Relaxed surfaces of ZrAs (Fm-3m)

Miller indices refer to the conventional cell with roughly a = 5.5 Å. A slab's termination, or an adsorbate's site, needn't be the most stable one. Unless it was free, the lattice is the bulk crystal's, which may come from another functional.

A (100) slab (6 As and 6 Zr atoms), relaxed in r2SCAN:
12
Lattice="3.8601 0 0 0 3.8601 0 0 0 28.6477" pbc="T T F"
As 1.93 1.93 7.32
Zr 0 0 7.714
Zr 1.93 1.93 10.199
As 0 0 10.271
Zr 0 0 12.922
As 1.93 1.93 12.965
As 0 0 15.682
Zr 1.93 1.93 15.726
Zr 0 0 18.449
As 1.93 1.93 18.377
Zr 1.93 1.93 20.933
As 0 0 21.328
